Relaxed structures from a DFT study of B on Si's site next to F on O's site in SiO2 (P3221)

They can include metastable forms, forms that only their symmetry keeps from distorting, and reference structures, such as a clean host or a free molecule. Many lattices were held, and may come from another functional. Learned potentials proposed many of the starting structures, and made any amorphous part.

A supercell with the defect (1 B, 1 F, 47 O and 23 Si atoms), relaxed in r2SCAN:
72
Lattice="0 -8.5203 -5.416 0 8.5203 -5.416 9.8384 0 -5.416" pbc="T T T"
O 8.18 0.596 -13.778
O 6.267 -1.135 -13.285
O 8.795 3.088 -13.219
Si 9.66 -4.276 -12.628
Si 7.211 -0.007 -12.627
Si 9.72 4.254 -12.598
O 8.714 -3.15 -11.969
O 6.286 1.171 -12.032
O 8.779 5.413 -11.99
O 5.77 3.705 -11.57
O 3.319 -0.652 -11.431
O 8.091 -0.653 -11.438
Si 6.239 2.316 -10.892
Si 3.785 -2.071 -10.81
Si 8.556 -2.055 -10.783
Si 8.689 6.527 -10.827
O 5.284 -1.975 -10.214
O 2.758 2.548 -10.172
O 7.7 2.517 -10.232
O 7.71 -5.978 -10.128
O 7.498 -2.617 -9.693
O 2.758 -2.533 -9.653
O 0.316 1.736 -9.65
O 5.231 1.834 -9.724
O 7.66 6.038 -9.682
B 6.154 -2.728 -9.464
Si 8.676 1.989 -9.059
Si 8.71 -6.531 -8.982
Si 1.304 -2.264 -9.01
Si 3.783 2.014 -9.045
Si 6.203 6.263 -9.026
O 5.733 -3.628 -8.525
O 0.757 -3.635 -8.363
O 3.264 0.613 -8.435
O 8.119 0.605 -8.426
O 5.703 4.873 -8.376
O 3.856 -5.361 -7.884
O 1.394 -1.14 -7.853
O 8.742 3.094 -7.88
O 3.876 3.071 -7.826
F 6.223 -1.006 -7.712
Si 4.826 -4.196 -7.322
Si 2.333 0.023 -7.25
Si 7.25 0.075 -7.183
Si 4.773 4.254 -7.207
O 3.897 -3.051 -6.668
O 1.392 1.173 -6.617
O 6.352 1.247 -6.564
O 3.778 5.366 -6.6
O 1.422 -7.423 -6.535
O 0.758 -4.915 -6.062
O 3.272 -0.568 -6.075
O 8.181 -0.603 -6.064
O 0.8 3.656 -5.993
O 5.716 3.708 -6.004
Si 3.751 -1.983 -5.466
Si 1.312 -6.275 -5.401
Si 1.317 2.245 -5.407
Si 6.256 2.325 -5.367
O 5.179 -1.764 -4.754
O 2.774 2.453 -4.755
O 0.301 6.772 -4.753
O 0.136 -1.799 -4.639
O 2.672 -2.509 -4.384
O 0.301 1.716 -4.263
O 5.251 1.773 -4.235
Si 1.278 -2.28 -3.604
Si 3.791 1.999 -3.587
O 0.837 -3.677 -2.927
O 3.312 0.618 -2.911
O 1.454 -1.167 -2.442
Si 2.378 -0.032 -1.765

A supercell with the defect (1 B, 1 F, 47 O and 23 Si atoms), relaxed in HSE06:
72
Lattice="0 -8.5203 -5.416 0 8.5203 -5.416 9.8384 0 -5.416" pbc="T T T"
O 8.187 0.607 -13.77
O 6.281 -1.127 -13.295
O 8.809 3.095 -13.226
Si 9.667 -4.275 -12.627
Si 7.223 -0.008 -12.629
Si 9.73 4.254 -12.598
O 8.723 -3.161 -11.955
O 6.299 1.16 -12.022
O 8.789 5.403 -11.98
O 5.777 3.691 -11.581
O 3.319 -0.667 -11.441
O 8.102 -0.665 -11.45
Si 6.237 2.308 -10.893
Si 3.778 -2.079 -10.811
Si 8.554 -2.06 -10.782
Si 8.684 6.52 -10.828
O 5.27 -1.983 -10.205
O 2.744 2.546 -10.162
O 7.685 2.518 -10.219
O 7.693 -5.974 -10.111
O 7.485 -2.612 -9.705
O 2.743 -2.531 -9.663
O 0.3 1.737 -9.664
O 5.215 1.832 -9.74
O 7.642 6.035 -9.698
B 6.148 -2.723 -9.461
Si 8.674 1.998 -9.059
Si 8.707 -6.525 -8.981
Si 1.299 -2.257 -9.009
Si 3.779 2.018 -9.047
Si 6.198 6.267 -9.026
O 5.742 -3.614 -8.513
O 0.761 -3.621 -8.35
O 3.268 0.622 -8.427
O 8.131 0.62 -8.414
O 5.706 4.884 -8.363
O 3.865 -5.35 -7.895
O 1.4 -1.128 -7.864
O 8.751 3.107 -7.891
O 3.885 3.078 -7.839
F 6.238 -0.992 -7.727
Si 4.835 -4.196 -7.322
Si 2.339 0.023 -7.251
Si 7.263 0.077 -7.183
Si 4.777 4.253 -7.207
O 3.909 -3.061 -6.656
O 1.403 1.165 -6.608
O 6.367 1.238 -6.551
O 3.78 5.353 -6.591
O 1.427 -7.434 -6.524
O 0.764 -4.928 -6.074
O 3.276 -0.581 -6.086
O 8.189 -0.616 -6.075
O 0.809 3.646 -6.003
O 5.716 3.695 -6.012
Si 3.746 -1.99 -5.466
Si 1.308 -6.282 -5.402
Si 1.315 2.241 -5.408
Si 6.251 2.319 -5.365
O 5.16 -1.765 -4.736
O 2.761 2.452 -4.743
O 0.284 6.77 -4.739
O 0.121 -1.799 -4.628
O 2.653 -2.508 -4.4
O 0.288 1.72 -4.277
O 5.236 1.77 -4.246
Si 1.272 -2.272 -3.606
Si 3.788 2.004 -3.586
O 0.842 -3.664 -2.919
O 3.315 0.633 -2.897
O 1.459 -1.156 -2.455
Si 2.382 -0.032 -1.764

A supercell with the defect (1 B, 1 F, 47 O and 23 Si atoms), relaxed in PBEsol:
72
Lattice="0 -8.5203 -5.416 0 8.5203 -5.416 9.8384 0 -5.416" pbc="T T T"
O 8.175 0.575 -13.799
O 6.25 -1.15 -13.264
O 8.773 3.074 -13.199
Si 9.652 -4.277 -12.628
Si 7.204 -0.005 -12.628
Si 9.708 4.253 -12.597
O 8.699 -3.133 -11.991
O 6.27 1.185 -12.049
O 8.762 5.43 -12.01
O 5.764 3.727 -11.55
O 3.319 -0.631 -11.412
O 8.093 -0.628 -11.422
Si 6.242 2.323 -10.89
Si 3.79 -2.064 -10.808
Si 8.56 -2.046 -10.785
Si 8.693 6.536 -10.827
O 5.301 -1.966 -10.223
O 7.718 2.529 -10.246
O 2.779 2.561 -10.185
O 7.731 -5.968 -10.149
O 7.513 -2.628 -9.684
O 5.251 1.82 -9.704
O 7.68 6.029 -9.666
O 2.776 -2.545 -9.636
O 0.337 1.729 -9.63
B 6.161 -2.732 -9.467
Si 8.679 1.982 -9.059
Si 8.713 -6.537 -8.982
Si 1.307 -2.273 -9.01
Si 3.787 2.006 -9.041
Si 6.207 6.257 -9.027
O 5.733 -3.64 -8.534
O 3.259 0.59 -8.451
O 0.752 -3.66 -8.384
O 8.116 0.582 -8.445
O 5.698 4.85 -8.398
O 3.841 -5.372 -7.868
O 8.725 3.078 -7.859
O 1.375 -1.156 -7.833
O 3.861 3.055 -7.804
F 6.215 -1.025 -7.705
Si 4.817 -4.194 -7.322
Si 2.321 0.023 -7.249
Si 7.241 0.074 -7.186
Si 4.767 4.255 -7.208
O 3.879 -3.036 -6.685
O 1.408 -7.408 -6.551
O 1.372 1.187 -6.635
O 6.333 1.261 -6.587
O 3.765 5.381 -6.616
O 3.263 -0.547 -6.054
O 0.756 -4.891 -6.043
O 8.179 -0.579 -6.046
O 0.794 3.677 -5.974
O 5.717 3.731 -5.99
Si 3.754 -1.976 -5.464
Si 1.318 -6.266 -5.398
Si 1.319 2.252 -5.407
Si 6.261 2.332 -5.371
O 5.2 -1.75 -4.771
O 2.793 2.462 -4.774
O 0.321 6.785 -4.77
O 0.153 -1.788 -4.654
O 2.693 -2.522 -4.364
O 0.319 1.705 -4.246
O 5.272 1.764 -4.222
Si 1.281 -2.288 -3.601
Si 3.796 1.992 -3.589
O 0.832 -3.702 -2.944
O 3.311 0.597 -2.928
O 1.437 -1.182 -2.419
Si 2.372 -0.032 -1.762

A supercell with the defect (1 B, 1 F, 47 O and 23 Si atoms), relaxed in RPBE:
72
Lattice="0 -8.5203 -5.416 0 8.5203 -5.416 9.8384 0 -5.416" pbc="T T T"
O 8.17 0.562 -13.814
O 6.241 -1.165 -13.248
O 8.749 3.071 -13.197
Si 9.651 -4.277 -12.63
Si 7.2 -0.007 -12.628
Si 9.692 4.255 -12.601
O 6.257 1.188 -12.053
O 8.691 -3.123 -12.006
O 8.741 5.445 -12.031
O 5.76 3.736 -11.532
O 3.326 -0.607 -11.403
O 8.104 -0.608 -11.414
Si 6.244 2.322 -10.882
Si 3.8 -2.05 -10.805
Si 8.575 -2.037 -10.787
Si 8.696 6.543 -10.83
O 7.742 -5.965 -10.17
O 5.319 -1.949 -10.219
O 7.731 2.533 -10.249
O 2.798 2.556 -10.203
O 7.537 -2.625 -9.669
O 5.267 1.802 -9.682
O 7.698 6.017 -9.653
O 2.791 -2.544 -9.625
O 0.349 1.727 -9.622
B 6.177 -2.731 -9.464
Si 8.683 1.97 -9.052
Si 8.712 -6.541 -8.988
Si 1.309 -2.278 -9.012
Si 3.789 1.994 -9.038
Si 6.213 6.251 -9.029
O 5.745 -3.656 -8.537
O 3.257 0.571 -8.451
O 8.114 0.559 -8.453
O 0.753 -3.679 -8.402
O 5.689 4.834 -8.421
O 3.828 -5.375 -7.859
O 1.353 -1.166 -7.819
O 3.835 3.053 -7.798
O 8.716 3.064 -7.84
F 6.19 -1.033 -7.682
Si 4.815 -4.194 -7.319
Si 2.306 0.019 -7.242
Si 7.229 0.073 -7.184
Si 4.754 4.257 -7.215
O 3.871 -3.025 -6.694
O 1.389 -7.4 -6.567
O 1.35 1.194 -6.643
O 6.311 1.269 -6.606
O 3.759 5.398 -6.624
O 0.766 -4.869 -6.033
O 8.173 -0.559 -6.028
O 3.249 -0.535 -6.032
O 0.777 3.69 -5.964
O 5.714 3.743 -5.992
Si 3.762 -1.97 -5.459
Si 1.322 -6.26 -5.402
Si 1.315 2.259 -5.406
Si 6.259 2.336 -5.379
O 5.223 -1.732 -4.786
O 2.801 2.48 -4.789
O 0.336 6.791 -4.787
O 0.185 -1.779 -4.675
O 2.723 -2.54 -4.339
O 0.334 1.694 -4.229
O 5.28 1.758 -4.217
Si 1.293 -2.297 -3.6
Si 3.795 1.992 -3.593
O 0.827 -3.719 -2.957
O 3.303 0.585 -2.947
O 1.426 -1.194 -2.404
Si 2.366 -0.03 -1.764
